Tetragonal La2Y2Sn2O from first principles

The starting structure is a guess, made by putting other elements into another crystal's structure, and relaxing or resizing it with learned potentials.

Our DFT code relaxed the cell in r2SCAN, with our DFT code's soft PAW datasets, plane waves to 500 eV, Gaussian smearing of 0.1 eV. A copy was also relaxed with PBEsol (our DFT code).

Computing times, on virtual CPUs of a shared AMD EPYC server
Method | k-points | One run
r2SCAN (our DFT code) | 9×9×9 | 89 s on 1 CPU
PBEsol (our DFT code) | 9×9×9 | 58 s on 1 CPU
r2SCAN-L (VASP) | 9×9×9 | not given
LAK (VASP) | 9×9×9 | not given
HSE06 (our DFT code) | 7×7×7 | 54 s on 8 CPUs
HISS (our DFT code) | 7×7×7 | 58 s on 8 CPUs
One run is the wall time to compute the 7-atom cell from scratch, at fixed geometry with those k-points, plus any analysis of its bands, orbitals and charges, which differs between methods.

The resistivity is only the part that phonons cause in a perfect, ordered crystal, by the Boltzmann equation with harmonic phonons and no thermal expansion. In tests, half of 74 compounds measured 1.1 to 2 times r2SCAN's value, or 1.2 to 2.1 times PBEsol's, in part from their defects. A quarter measured more, carbides often several times as much, and a few about a third less than was computed. Oxides are less sure: in IrO₂, both functionals give only about a quarter of a clean crystal's value. With a mean free path under about 3 nm a real metal's resistivity begins to saturate. That is left out, and may be why PBEsol puts titanium's and vanadium's about 25% high. Vanadium's is 60% high in r2SCAN, which makes its coupling too strong. The mean over directions is the inverse of the mean conductivity, and is near a polycrystal's value.

data_La2Y2Sn2O
_symmetry_space_group_name_H-M 'I4/mmm'
_symmetry_Int_Tables_number 139
_cell_length_a 4.688
_cell_length_b 4.688
_cell_length_c 17.194
_cell_angle_alpha 90
_cell_angle_beta 90
_cell_angle_gamma 90
loop_
_atom_site_label
_atom_site_fract_x
_atom_site_fract_y
_atom_site_fract_z
O1 0 0 0
Y1 0 0.5 0
Sn1 0 0 0.3683
La1 0 0 0.1728

Property | Method and value
Formation energy (eV/atom) | r2SCAN gives −1.575, PBEsol gives −1.466
Volume per atom (Å³) | r2SCAN gives 27.00, PBEsol gives 25.96
Resistivity from phonons at 300 K (mean over directions), in μΩ cm | r2SCAN gives 144.1, PBEsol gives 109.5
Bulk modulus (GPa) | PBEsol gives 74

It has no band gap in r2SCAN, and the states at the Fermi level are mainly La d and Y d. It has none in HSE06 or HISS either.

At 0 K, r2SCAN finds no imaginary vibration in a supercell of 189 atoms.